Relaxed point defects in Cu2HgIn2S5 (Cm)

Each is one defect in a periodic cell, named by the atoms that it adds and removes. Nearby atoms may have rearranged, and its site needn't be the most stable one. Unless it was free, the lattice is the bulk crystal's, which may come from another functional.

Au in place of one Hg atom (AuCu10Hg4In10S25, charge +1, atomic moments summing to 1.7 μB), loosely relaxed in r2SCAN:
50
Lattice="-1.4959 7.9321 5.3887 8.8516 1.983 5.4122 2.9917 3.966 -10.7775" pbc="T T T"
Cu 2.993 3.973 -10.749
In 4.06 5.965 -7.494
In 7.869 5.912 -6.452
S 5.567 5.933 -5.483
Cu 1.528 3.962 -5.372
S 9.615 5.956 -4.692
Cu 5.173 3.953 -4.329
Cu 5.17 7.92 -4.331
S 2.978 3.964 -3.58
S 2.968 7.936 -3.63
S 2.971 11.898 -3.574
Hg 9.183 7.984 -3.143
S 6.688 11.878 -2.572
S 6.607 3.943 -2.514
S 6.619 7.918 -2.535
In 2.573 1.997 -2.095
In 2.564 5.959 -2.129
In 2.551 9.904 -2.118
S 10.646 7.929 -1.084
In 6.348 9.933 -1.051
S 10.629 11.944 -1.101
In 6.348 5.944 -1.012
S 4.049 1.977 -0.069
S 4.038 5.953 -0.091
S 4.046 9.905 -0.098
Cu 10.354 9.957 -0.014
S 8.14 5.944 0.684
S 8.118 9.924 0.676
Cu 3.669 3.968 1.064
Cu 3.671 7.933 1.066
S 1.467 3.983 1.801
S 1.47 7.949 1.805
Hg 7.72 3.943 2.236
Hg 7.693 7.946 2.259
Hg 7.676 11.909 2.276
S 5.14 3.968 2.853
S 5.124 7.934 2.86
In 1.054 5.972 3.288
S 9.145 3.98 4.317
S 9.16 7.934 4.292
S 9.149 11.876 4.312
In 4.868 5.944 4.379
In 4.879 9.895 4.42
S 2.559 5.943 5.306
Cu 8.808 5.954 5.444
Cu 8.818 9.906 5.453
S 6.625 6.025 6.114
S 6.636 9.825 6.149
Cu 2.174 7.919 6.478
Au 6.236 7.899 7.72

Au in place of one Hg atom (AuCu10Hg4In10S25, charge +3), loosely relaxed in r2SCAN:
50
Lattice="-1.4959 7.9321 5.3887 8.8516 1.983 5.4122 2.9917 3.966 -10.7775" pbc="T T T"
Cu 3.011 3.968 -10.732
In 4.118 5.978 -7.532
S 1.889 5.942 -6.407
In 7.851 5.969 -6.392
S 1.915 9.913 -6.378
S 5.55 5.938 -5.461
Cu 1.535 3.92 -5.384
Cu 1.558 7.927 -5.341
S 9.64 6.052 -4.671
Cu 5.191 7.931 -4.358
Cu 5.183 3.943 -4.345
S 2.995 3.911 -3.609
S 3.034 7.935 -3.593
S 2.989 11.896 -3.583
Hg 9.122 7.607 -2.782
S 6.652 3.918 -2.55
S 6.616 7.898 -2.528
S 6.541 11.907 -2.531
In 2.661 5.925 -2.201
In 2.537 2 -2.069
In 2.555 9.902 -2.122
S 0.398 5.965 -1.264
S 0.283 2.073 -0.962
In 6.294 5.874 -1.018
In 6.333 9.91 -1.02
S 4.092 1.972 -0.089
S 4.013 5.912 -0.095
S 4.025 9.905 -0.099
S 8.151 5.827 0.631
S 8.159 9.888 0.649
Cu 3.518 7.919 0.954
Cu 3.682 3.935 1.065
S 1.479 4.002 1.78
S 1.373 7.969 1.788
Hg 7.713 7.918 2.168
Hg 7.722 11.869 2.203
Hg 7.663 4.291 2.521
S 5.097 7.91 2.616
S 5.142 4.016 2.887
In 1.112 5.978 3.257
In 4.856 9.795 4.238
In 4.871 6.103 4.311
S 9.13 11.846 4.292
S 2.608 5.95 5.298
Cu 8.819 9.847 5.318
Cu 8.782 6.132 5.457
S 6.682 9.098 5.887
S 6.661 6.955 5.996
Cu 2.159 7.917 6.405
Au 5.868 7.862 8.535

Au in place of one Hg atom (AuCu10Hg4In10S25, charge -1), loosely relaxed in r2SCAN:
50
Lattice="-1.4959 7.9321 5.3887 8.8516 1.983 5.4122 2.9917 3.966 -10.7775" pbc="T T T"
Cu 3.008 3.962 -10.734
In 4.046 5.959 -7.485
In 7.87 5.929 -6.421
S 5.555 5.949 -5.47
Cu 1.513 3.945 -5.352
Cu 1.515 7.906 -5.354
S 9.622 6.007 -4.683
Cu 5.165 3.963 -4.334
Cu 5.169 7.938 -4.322
S 2.974 3.956 -3.572
S 2.976 7.924 -3.568
S 2.973 11.905 -3.561
Hg 9.252 8.116 -3.169
S 6.61 3.972 -2.524
S 6.629 7.939 -2.522
S 6.647 11.903 -2.547
In 2.532 1.977 -2.099
In 2.549 5.942 -2.107
In 2.545 9.917 -2.109
S 10.64 7.906 -1.079
In 6.356 5.963 -1.011
In 6.353 9.946 -1.035
S 10.617 11.882 -1.048
S 4.038 1.977 -0.081
S 4.045 5.936 -0.081
S 4.042 9.901 -0.083
Cu 0.023 7.912 0.035
S 8.128 5.954 0.696
S 8.124 9.93 0.689
Cu 3.655 3.958 1.076
Cu 3.655 7.919 1.066
S 1.453 3.968 1.806
S 1.464 7.925 1.824
Hg 7.716 3.92 2.264
Hg 7.679 7.961 2.277
Hg 7.706 11.959 2.258
S 5.123 3.973 2.867
S 5.102 7.928 2.871
In 0.988 5.941 3.298
S 9.138 3.973 4.326
S 9.153 7.921 4.301
S 9.145 11.878 4.308
In 4.877 5.943 4.422
In 4.861 9.916 4.398
S 2.543 5.944 5.295
Cu 8.791 5.957 5.462
S 6.599 6.124 6.128
S 6.638 9.887 6.072
Cu 2.172 7.922 6.455
Au 6.157 8.291 7.881

Au in place of one Hg atom (AuCu10Hg4In10S25, atomic moments summing to 0.9 μB), loosely relaxed in r2SCAN:
50
Lattice="-1.4959 7.9321 5.3887 8.8516 1.983 5.4122 2.9917 3.966 -10.7775" pbc="T T T"
In 4.051 5.952 -7.503
In 7.848 5.938 -6.435
S 5.545 5.946 -5.482
Cu 1.518 3.961 -5.352
Cu 1.529 7.931 -5.367
S 9.598 5.977 -4.685
Cu 5.162 3.966 -4.329
Cu 5.167 7.932 -4.322
S 2.971 3.97 -3.562
S 2.978 7.92 -3.564
S 2.946 11.884 -3.594
Hg 9.206 8.04 -3.15
S 6.602 3.978 -2.52
S 6.622 7.939 -2.529
S 6.665 11.907 -2.549
In 2.562 1.998 -2.083
In 2.558 5.951 -2.093
In 2.545 9.908 -2.105
S 10.645 7.924 -1.079
S 10.635 11.869 -1.081
In 6.349 5.967 -1.01
In 6.351 9.95 -1.039
S 4.042 1.99 -0.055
S 4.047 5.958 -0.069
S 4.046 9.915 -0.091
Cu 0 7.92 0.043
Cu 10.325 13.853 0.006
S 8.13 5.971 0.694
S 8.126 9.929 0.683
Cu 3.664 3.978 1.086
Cu 3.664 7.943 1.076
S 1.46 3.978 1.808
S 1.467 7.952 1.826
Hg 7.694 3.947 2.232
Hg 7.679 7.968 2.278
Hg 7.683 11.922 2.279
S 5.127 4.002 2.887
S 5.11 7.95 2.882
In 1.047 5.966 3.296
S 9.128 3.972 4.311
S 9.151 7.931 4.304
S 9.144 11.891 4.313
In 4.879 5.975 4.431
In 4.866 9.932 4.414
S 2.554 5.955 5.316
Cu 8.798 5.943 5.454
S 6.633 9.88 6.103
S 6.623 6.091 6.16
Cu 2.162 7.927 6.491
Au 6.187 8.092 7.801

Au in place of one Hg atom (AuCu10Hg4In10S25, charge +2, atomic moments summing to 0.9 μB), relaxed in r2SCAN:
50
Lattice="-1.4959 7.9321 5.3887 8.8516 1.983 5.4122 2.9917 3.966 -10.7775" pbc="T T T"
Cu 3.016 3.99 -10.688
In 4.132 5.972 -7.487
S 1.89 5.975 -6.393
In 7.861 5.964 -6.386
S 1.891 9.943 -6.388
Cu 1.547 3.932 -5.38
S 5.572 5.956 -5.427
Cu 1.555 7.96 -5.305
S 9.641 6.064 -4.655
Cu 5.218 3.947 -4.329
Cu 5.207 7.961 -4.349
S 3.019 3.918 -3.615
S 3.047 7.959 -3.572
S 2.977 11.903 -3.541
Hg 9.14 7.632 -2.779
S 6.667 3.911 -2.518
S 6.626 7.909 -2.518
S 6.481 11.917 -2.548
In 2.674 5.931 -2.204
In 2.565 1.993 -2.096
In 2.555 9.91 -2.089
S 0.414 5.947 -1.274
S 0.314 2.034 -0.997
In 6.301 5.885 -1.013
In 6.34 9.924 -1.023
S 4.099 1.98 -0.101
S 4.023 5.911 -0.097
S 4.041 9.903 -0.086
S 8.155 5.838 0.636
S 8.154 9.897 0.663
Cu 3.513 7.912 0.947
Cu 3.678 3.935 1.065
S 1.478 3.971 1.786
S 1.367 7.954 1.768
Hg 7.706 7.925 2.184
Hg 7.733 11.883 2.22
Hg 7.666 4.287 2.518
S 5.09 7.906 2.623
S 5.143 4.006 2.885
In 1.07 5.962 3.232
In 4.861 6.088 4.306
In 4.878 9.775 4.262
S 9.122 11.834 4.315
S 2.585 5.959 5.265
Cu 8.751 9.807 5.331
Cu 8.801 6.075 5.411
S 6.653 9.006 5.931
S 6.678 6.847 5.955
Cu 2.121 7.929 6.342
Au 5.779 7.983 8.623

Zn in place of one Cu atom (Cu9Hg5In10S25Zn, charge -1), loosely relaxed in r2SCAN:
50
Lattice="-1.4959 7.9321 5.3887 8.8516 1.983 5.4122 2.9917 3.966 -10.7775" pbc="T T T"
In 4.059 5.983 -7.452
In 7.754 6.652 -6.11
Cu 1.554 3.995 -5.414
S 5.366 5.881 -5.38
Zn 1.504 11.854 -5.36
S 9.708 5.842 -4.526
Cu 5.165 3.885 -4.287
Cu 5.13 7.942 -4.339
S 2.955 3.918 -3.587
S 2.923 7.986 -3.622
S 3.016 11.9 -3.548
Hg 9.264 7.996 -3.19
S 6.639 3.951 -2.501
S 6.638 7.977 -2.547
S 6.557 12.14 -2.335
In 2.53 5.97 -2.228
In 2.595 1.943 -2.142
In 2.569 9.894 -2.067
S 10.669 11.874 -1.153
S 0.329 2 -1.115
S 10.643 7.964 -1.112
In 6.362 10.018 -1.078
In 6.361 5.986 -1.025
S 0.338 9.892 -1.05
S 4.006 6.033 -0.221
S 4.042 1.948 -0.126
S 4.075 9.883 -0.068
Cu 0.065 7.858 -0.03
Cu 10.289 9.92 0.025
Cu 0.013 3.993 0.071
S 8.202 5.996 0.615
S 8.092 9.865 0.682
Cu 3.618 3.999 0.819
Cu 3.698 7.914 1.099
S 1.533 3.962 1.819
S 1.483 7.899 1.778
Hg 7.774 3.96 2.177
S 5.281 4.13 2.322
Hg 7.551 7.86 2.28
Hg 7.726 11.767 2.349
S 5.081 7.812 2.953
In 1.135 5.951 3.287
S 9.157 7.887 4.228
In 4.883 5.576 4.417
In 4.876 9.864 4.369
S 2.518 6.002 5.345
S 6.704 9.884 6.022
S 6.68 6.073 6.143
Cu 2.253 7.965 6.552
Hg 5.953 8.037 7.687

Zn in place of one Cu atom (Cu9Hg5In10S25Zn, charge +1), relaxed in r2SCAN:
50
Lattice="-1.4959 7.9321 5.3887 8.8516 1.983 5.4122 2.9917 3.966 -10.7775" pbc="T T T"
In 4.042 5.989 -7.467
In 7.837 5.993 -6.378
S 5.538 5.946 -5.456
Cu 1.5 3.961 -5.37
Cu 1.496 7.918 -5.381
S 9.629 5.954 -4.708
Cu 5.14 3.967 -4.317
Cu 5.132 7.916 -4.297
S 2.961 3.971 -3.588
S 2.951 7.923 -3.589
S 2.925 11.897 -3.568
Hg 9.208 7.93 -3.109
S 6.617 3.967 -2.536
S 6.622 7.927 -2.532
S 6.661 11.904 -2.49
In 2.521 1.99 -2.154
In 2.55 5.941 -2.103
In 2.547 9.868 -2.083
S 10.645 7.918 -1.076
S 10.646 11.884 -1.077
In 6.343 5.944 -1.013
In 6.337 9.877 -0.993
S 4.051 2.002 -0.098
S 4.042 5.945 -0.078
S 4.04 9.918 -0.07
Cu 0.008 3.966 0.01
Cu 0.009 7.937 0
S 8.131 5.96 0.676
S 8.129 9.932 0.677
Cu 3.642 3.976 1.074
Cu 3.65 7.931 1.056
S 1.464 3.966 1.801
S 1.468 7.936 1.791
Hg 7.714 4.01 2.277
Hg 7.745 7.949 2.261
Hg 7.71 11.911 2.271
S 5.131 7.941 2.839
S 5.119 3.977 2.856
In 1.029 5.958 3.24
S 9.154 3.964 4.314
S 9.151 7.93 4.314
In 4.897 9.917 4.35
S 9.148 11.903 4.306
In 4.892 5.972 4.351
S 2.552 5.923 5.294
S 6.639 5.939 6.07
S 6.642 9.948 6.073
Zn 2.158 7.931 6.478
Hg 6.308 7.95 7.609
Cu 7.357 9.91 10.788

Rh in place of one Hg atom (Cu10Hg4In10RhS25, charge +1, atomic moments summing to 1.7 μB), loosely relaxed in r2SCAN:
50
Lattice="-1.4959 7.9321 5.3887 8.8516 1.983 5.4122 2.9917 3.966 -10.7775" pbc="T T T"
In 4.055 5.96 -7.5
In 7.89 5.914 -6.447
S 5.584 5.904 -5.491
Cu 1.529 3.99 -5.378
Cu 1.516 11.895 -5.356
S 9.625 5.98 -4.681
Cu 5.156 7.899 -4.357
Cu 5.171 3.941 -4.311
S 2.944 7.964 -3.67
S 2.973 3.971 -3.583
S 3.004 11.886 -3.573
Hg 9.161 7.979 -3.133
S 6.851 11.863 -2.572
S 6.61 3.908 -2.48
S 6.597 7.902 -2.543
In 2.55 5.98 -2.16
In 2.576 2.02 -2.069
In 2.521 9.896 -2.117
S 10.54 11.994 -1.219
S 0.297 2.012 -1.06
S 0.312 5.965 -1.122
S 10.642 7.959 -1.104
In 6.344 9.908 -1.05
In 6.332 5.928 -1.006
S 4.02 5.968 -0.103
S 4.045 9.915 -0.111
Cu 10.318 10.03 -0.066
S 4.065 1.973 -0.035
S 8.14 5.908 0.677
S 8.106 9.918 0.677
Cu 3.662 3.983 1.062
Cu 3.668 7.946 1.057
S 1.459 3.991 1.813
S 1.473 7.972 1.824
Hg 7.755 3.948 2.266
Hg 7.721 7.922 2.253
Hg 7.678 11.909 2.272
S 5.151 3.966 2.849
S 5.133 7.933 2.849
In 1.049 5.987 3.28
In 4.84 5.944 4.343
S 9.122 11.877 4.323
In 4.894 9.856 4.448
S 2.546 5.934 5.302
Cu 8.787 5.982 5.463
Cu 8.794 9.909 5.484
S 6.595 6.114 6.132
S 6.645 9.681 6.272
Cu 2.238 7.902 6.522
Rh 6.246 7.846 7.629

Rh in place of one Hg atom (Cu10Hg4In10RhS25, charge +3), relaxed in r2SCAN:
50
Lattice="-1.4959 7.9321 5.3887 8.8516 1.983 5.4122 2.9917 3.966 -10.7775" pbc="T T T"
In 4.069 5.926 -7.517
S 1.811 5.949 -6.492
In 7.894 5.97 -6.445
S 5.592 5.896 -5.508
Cu 1.532 3.97 -5.36
Cu 1.516 11.827 -5.39
S 9.641 5.968 -4.691
Cu 5.155 7.891 -4.359
Cu 5.17 3.946 -4.316
S 2.953 7.944 -3.677
S 2.982 3.958 -3.579
S 3.001 11.839 -3.6
Hg 9.166 7.897 -3.085
S 6.614 7.92 -2.571
S 6.9 11.929 -2.636
S 6.612 3.937 -2.501
In 2.538 5.965 -2.151
In 2.56 2.015 -2.065
In 2.511 9.858 -2.103
S 10.509 11.911 -1.261
In 6.372 9.924 -1.078
In 6.32 5.953 -1.02
S 4.012 5.987 -0.098
S 4.073 9.929 -0.123
S 4.059 1.994 -0.025
Cu 10.316 9.983 -0.041
S 8.136 5.924 0.662
S 8.106 9.941 0.67
Cu 3.674 4.001 1.066
Cu 3.673 7.963 1.063
S 1.469 3.971 1.812
S 1.463 7.962 1.829
Hg 7.725 7.939 2.232
Hg 7.745 4.03 2.28
Hg 7.676 11.909 2.29
S 5.156 4.02 2.859
S 5.139 7.959 2.85
In 1.079 5.965 3.271
S 9.138 7.916 4.295
S 9.126 3.965 4.365
In 4.864 5.995 4.371
In 4.861 9.897 4.409
S 9.105 11.846 4.355
S 2.556 5.939 5.31
Cu 8.777 5.958 5.493
Cu 8.77 9.861 5.499
S 6.63 6.162 6.227
S 6.602 9.688 6.278
Cu 2.23 7.918 6.502
Rh 6.202 7.902 7.618

Rh in place of one Hg atom (Cu10Hg4In10RhS25, charge -1, atomic moments summing to 1.7 μB), relaxed in r2SCAN:
50
Lattice="-1.4959 7.9321 5.3887 8.8516 1.983 5.4122 2.9917 3.966 -10.7775" pbc="T T T"
In 4.054 5.969 -7.489
In 7.907 5.881 -6.48
S 5.594 5.933 -5.49
Cu 1.518 3.97 -5.374
S 9.636 5.984 -4.699
Cu 5.17 3.964 -4.326
Cu 5.16 7.919 -4.345
S 2.97 3.971 -3.578
S 2.952 7.94 -3.615
S 3.028 11.908 -3.542
Hg 9.193 8.026 -3.168
S 6.898 11.875 -2.622
S 6.613 3.955 -2.501
S 6.606 7.921 -2.528
In 2.549 1.989 -2.09
In 2.53 5.967 -2.13
In 2.522 9.91 -2.116
S 10.641 7.94 -1.097
In 6.365 9.97 -1.079
S 10.592 11.987 -1.08
In 6.337 5.952 -1.008
S 4.049 1.969 -0.081
S 4.023 5.952 -0.095
S 4.059 9.925 -0.113
Cu 10.325 9.981 -0.027
Cu 0.042 0.064 0.067
S 8.127 5.935 0.683
S 8.108 9.916 0.678
Cu 3.649 3.96 1.059
Cu 3.662 7.949 1.052
S 1.452 3.987 1.809
S 1.466 7.949 1.806
Hg 7.764 3.864 2.209
Hg 7.698 11.941 2.248
Hg 7.662 7.936 2.264
S 5.142 3.933 2.818
S 5.101 7.925 2.866
In 0.987 5.972 3.3
S 9.142 4.018 4.318
S 9.138 7.945 4.291
S 9.121 11.865 4.32
In 4.862 5.893 4.358
In 4.903 9.893 4.444
S 2.548 5.935 5.287
Cu 8.785 5.987 5.467
Cu 8.769 9.894 5.496
S 6.567 6.08 6.108
S 6.582 9.678 6.237
Cu 2.261 7.909 6.507
Rh 6.307 7.815 7.696

Rh in place of one Hg atom (Cu10Hg4In10RhS25, charge -3), relaxed in r2SCAN:
50
Lattice="-1.4959 7.9321 5.3887 8.8516 1.983 5.4122 2.9917 3.966 -10.7775" pbc="T T T"
In 4.048 5.937 -7.44
In 7.878 5.834 -6.506
S 1.804 5.931 -6.437
Cu 1.494 3.922 -5.37
S 5.548 5.911 -5.425
S 9.598 5.93 -4.679
Cu 5.16 7.912 -4.314
Cu 5.177 3.937 -4.24
S 2.944 3.949 -3.568
S 2.924 7.94 -3.612
S 2.917 11.911 -3.584
Hg 9.21 8.021 -3.113
S 6.978 11.956 -2.818
S 6.605 7.939 -2.493
S 6.57 3.822 -2.386
In 2.561 1.966 -2.087
In 2.561 5.961 -2.13
In 2.525 9.925 -2.127
S 10.451 11.888 -1.299
S 0.34 1.96 -1.063
S 0.325 5.96 -1.096
In 6.354 10.133 -1.148
In 6.378 5.915 -1.021
S 4.049 5.918 -0.102
S 4.004 9.941 -0.117
S 4 2.021 -0.041
Cu 0.191 3.967 0.023
Cu 10.317 10.003 -0.038
Cu 10.31 13.774 -0.038
Cu 0.088 7.933 0.079
S 8.122 5.938 0.718
S 8.094 9.907 0.66
Cu 3.688 7.939 0.947
Cu 3.73 3.992 1.191
S 1.522 3.968 1.89
S 1.536 7.912 1.858
Hg 7.587 11.892 2.248
Hg 7.674 7.961 2.272
Hg 7.555 3.935 2.391
S 5.1 7.945 2.717
S 5.068 4.102 3.053
In 0.882 5.944 3.318
S 9.127 11.863 4.282
In 4.813 6.235 4.604
In 4.894 9.617 4.627
S 2.413 5.95 5.323
S 6.821 5.866 6.042
S 6.757 10.008 6.22
Rh 5.798 7.891 6.525
Cu 2.152 7.95 6.557

Rh in place of one Hg atom (Cu10Hg4In10RhS25, charge -2, atomic moments summing to 0.9 μB), loosely relaxed in r2SCAN:
50
Lattice="-1.4959 7.9321 5.3887 8.8516 1.983 5.4122 2.9917 3.966 -10.7775" pbc="T T T"
In 4.061 5.941 -7.469
In 7.921 5.918 -6.522
S 1.823 5.927 -6.446
S 5.612 5.879 -5.477
Cu 1.516 8.025 -5.459
Cu 1.523 3.927 -5.358
S 9.613 5.888 -4.705
Cu 5.172 7.88 -4.358
Cu 5.199 3.926 -4.255
S 2.976 3.954 -3.567
S 2.953 7.919 -3.621
S 2.893 11.896 -3.593
Hg 9.211 7.868 -3.079
S 6.841 11.942 -2.779
S 6.615 7.884 -2.531
S 6.582 3.828 -2.394
In 2.551 1.975 -2.088
In 2.545 5.956 -2.122
In 2.551 9.905 -2.133
S 10.469 11.89 -1.317
In 6.423 10.021 -1.168
S 0.321 1.977 -1.051
In 6.365 5.894 -1.003
S 4.098 9.946 -0.15
S 4.041 5.941 -0.097
Cu 10.32 13.772 -0.054
S 3.984 2.017 -0.036
Cu 0.063 3.967 0.067
Cu 0.042 7.93 0.07
S 8.133 9.922 0.637
S 8.142 5.971 0.701
Cu 3.7 7.965 0.972
Cu 3.69 4.005 1.158
S 1.526 7.935 1.835
S 1.493 3.974 1.866
Hg 7.67 7.987 2.264
Hg 7.595 11.868 2.276
Hg 7.574 4.066 2.41
S 5.105 7.946 2.772
S 5.069 4.117 2.997
In 0.903 5.957 3.3
S 9.148 7.929 4.317
S 9.153 11.868 4.285
In 4.826 6.224 4.631
In 4.878 9.661 4.645
S 2.438 5.935 5.308
S 6.718 5.848 6.174
S 6.717 10.078 6.246
Cu 2.091 7.931 6.504
Rh 5.791 7.952 6.653

Rh in place of one Hg atom (Cu10Hg4In10RhS25, atomic moments summing to 2.6 μB), relaxed in r2SCAN:
50
Lattice="-1.4959 7.9321 5.3887 8.8516 1.983 5.4122 2.9917 3.966 -10.7775" pbc="T T T"
In 4.049 5.942 -7.518
S 1.804 5.938 -6.495
In 7.879 5.945 -6.434
S 5.568 5.918 -5.499
Cu 1.531 3.961 -5.354
Cu 1.53 11.842 -5.407
S 9.641 5.97 -4.702
Cu 5.153 7.907 -4.351
Cu 5.171 3.955 -4.322
S 2.98 3.964 -3.566
S 2.947 7.936 -3.633
S 2.992 11.874 -3.596
Hg 9.201 7.966 -3.131
S 6.801 11.902 -2.556
S 6.62 3.95 -2.505
S 6.612 7.918 -2.547
In 2.555 1.992 -2.08
In 2.536 5.963 -2.13
In 2.532 9.895 -2.12
S 10.558 11.897 -1.232
In 6.357 9.924 -1.053
In 6.341 5.954 -1.013
S 4.055 1.983 -0.056
S 4.032 5.963 -0.096
S 4.054 9.919 -0.109
Cu 10.33 9.969 -0.027
S 8.136 5.945 0.675
S 8.111 9.916 0.679
Cu 3.675 3.983 1.068
Cu 3.67 7.946 1.061
S 1.475 3.971 1.806
S 1.474 7.947 1.817
Hg 7.751 3.961 2.255
Hg 7.699 7.939 2.266
Hg 7.703 11.923 2.263
S 5.148 3.994 2.866
S 5.122 7.936 2.873
In 1.039 5.955 3.283
S 9.145 3.974 4.339
S 9.145 7.931 4.304
S 9.134 11.873 4.318
In 4.869 5.955 4.407
In 4.878 9.906 4.422
S 2.546 5.941 5.309
Cu 8.803 5.96 5.469
Cu 8.811 9.901 5.476
S 6.611 6.069 6.175
S 6.608 9.798 6.196
Cu 2.23 7.919 6.511
Rh 6.168 7.926 7.609

Rh in place of one Hg atom (Cu10Hg4In10RhS25, charge +2, atomic moments summing to 0.8 μB), loosely relaxed in r2SCAN:
50
Lattice="-1.4959 7.9321 5.3887 8.8516 1.983 5.4122 2.9917 3.966 -10.7775" pbc="T T T"
In 4.062 5.947 -7.516
In 7.884 5.933 -6.455
S 5.582 5.892 -5.503
Cu 1.534 3.986 -5.382
Cu 1.512 11.864 -5.387
S 9.632 5.96 -4.699
Cu 5.143 7.886 -4.365
Cu 5.169 3.937 -4.31
S 2.934 7.955 -3.688
S 2.973 3.974 -3.582
S 2.99 11.865 -3.596
Hg 9.155 7.908 -3.11
S 6.596 7.892 -2.566
S 6.834 11.871 -2.602
S 6.612 3.905 -2.487
In 2.538 5.979 -2.153
In 2.572 2.031 -2.061
In 2.515 9.882 -2.119
S 10.561 11.97 -1.275
S 10.654 7.951 -1.096
In 6.35 9.893 -1.065
In 6.321 5.928 -1.014
S 4.014 5.979 -0.1
S 4.05 9.918 -0.122
Cu 10.328 10.03 -0.093
S 4.066 1.981 -0.029
S 8.139 5.919 0.663
S 8.116 9.93 0.656
Cu 3.679 3.991 1.063
Cu 3.675 7.955 1.062
S 1.481 3.988 1.814
S 1.475 7.986 1.825
Hg 7.728 7.936 2.236
Hg 7.746 4.008 2.28
Hg 7.676 11.897 2.279
S 5.156 3.998 2.864
S 5.142 7.936 2.857
In 1.102 5.99 3.269
S 9.146 7.936 4.3
S 9.116 11.864 4.336
S 9.136 3.996 4.365
In 4.864 5.968 4.386
In 4.891 9.863 4.447
S 2.553 5.935 5.316
Cu 8.781 5.973 5.5
Cu 8.785 9.89 5.496
S 6.618 6.139 6.225
S 6.64 9.695 6.302
Cu 2.219 7.907 6.519
Rh 6.188 7.887 7.64

Sn in place of one Cu atom (Cu9Hg5In10S25Sn, charge +3), loosely relaxed in r2SCAN:
50
Lattice="-1.4959 7.9321 5.3887 8.8516 1.983 5.4122 2.9917 3.966 -10.7775" pbc="T T T"
In 4.05 6.047 -7.423
S 1.804 5.914 -6.473
In 7.806 5.944 -6.473
S 5.561 5.932 -5.448
Cu 1.521 3.963 -5.333
Cu 1.512 7.854 -5.322
S 9.516 5.946 -4.611
Cu 5.167 3.968 -4.317
Cu 5.167 7.913 -4.332
S 2.989 3.976 -3.593
S 2.989 7.904 -3.582
S 2.997 11.884 -3.537
Hg 9.118 8.143 -2.974
S 6.613 3.97 -2.524
S 6.601 7.931 -2.533
S 6.585 11.87 -2.531
In 2.713 1.995 -2.151
In 2.58 5.926 -2.088
In 2.55 9.777 -2.032
S 10.656 11.735 -1.179
S 0.319 5.961 -1.106
S 0.308 9.929 -1.073
In 6.354 5.953 -1.001
In 6.331 9.889 -0.986
S 4.062 1.972 -0.056
S 4.059 5.948 -0.067
S 4.046 9.919 -0.054
Cu 0.047 7.937 0.015
Cu 0.036 4.036 0.051
S 8.161 6.001 0.68
S 8.139 9.922 0.682
Cu 3.683 3.97 1.046
Cu 3.679 7.931 1.06
S 1.503 3.953 1.794
S 1.487 7.934 1.791
Hg 7.558 4.021 2.107
Hg 7.697 7.945 2.3
Hg 7.641 11.687 2.413
S 5.109 3.974 2.865
S 5.132 7.944 2.856
In 1.193 5.953 3.233
S 9.182 4.11 4.208
In 4.865 5.975 4.37
In 4.872 9.916 4.377
S 2.558 5.919 5.31
S 6.663 5.925 6.067
S 6.684 9.938 6.078
Cu 2.182 7.905 6.414
Hg 6.051 7.958 7.487
Sn 7.3 9.909 10.725

Sn in place of one Cu atom (Cu9Hg5In10S25Sn, charge +1), relaxed in r2SCAN:
50
Lattice="-1.4959 7.9321 5.3887 8.8516 1.983 5.4122 2.9917 3.966 -10.7775" pbc="T T T"
In 4.072 6.029 -7.365
S 1.808 5.827 -6.453
In 7.836 5.944 -6.438
S 5.596 5.984 -5.391
Cu 1.515 3.922 -5.279
Cu 1.489 7.731 -5.229
S 9.594 5.983 -4.702
Cu 5.245 3.97 -4.315
Cu 5.163 7.969 -4.298
S 3.054 4.004 -3.607
S 2.988 7.939 -3.537
S 3.169 11.887 -3.225
Hg 9.261 8.086 -3.051
S 6.677 3.981 -2.519
S 6.657 7.97 -2.548
S 6.631 11.886 -2.53
In 2.592 2.041 -2.178
In 2.557 5.932 -2.099
In 2.574 9.825 -1.952
S 10.64 11.367 -1.365
In 6.346 5.986 -1.053
S 0.314 6.058 -1.097
S 0.297 9.932 -1.062
In 6.365 9.907 -0.994
S 4.032 1.951 -0.114
S 4.058 5.932 -0.084
S 4.098 9.878 0.014
Cu 0.001 4.142 0.088
Cu 0.027 7.988 0.062
S 8.117 6.012 0.646
S 8.126 9.909 0.723
Cu 3.679 3.936 1.004
Cu 3.661 7.88 1.095
S 1.512 3.897 1.764
S 1.469 7.93 1.823
Hg 7.552 4.014 2.119
Hg 7.695 7.905 2.317
Hg 7.767 11.874 2.294
S 5.075 3.954 2.838
S 5.124 7.911 2.871
In 1.084 5.886 3.188
S 9.133 4.392 4.048
In 4.842 9.919 4.34
In 4.803 5.933 4.355
Sn -1.223 7.893 5.203
S 2.494 5.94 5.273
S 6.616 5.931 6.006
S 6.636 9.943 6.047
Cu 2.184 7.911 6.415
Hg 6.119 7.976 7.519
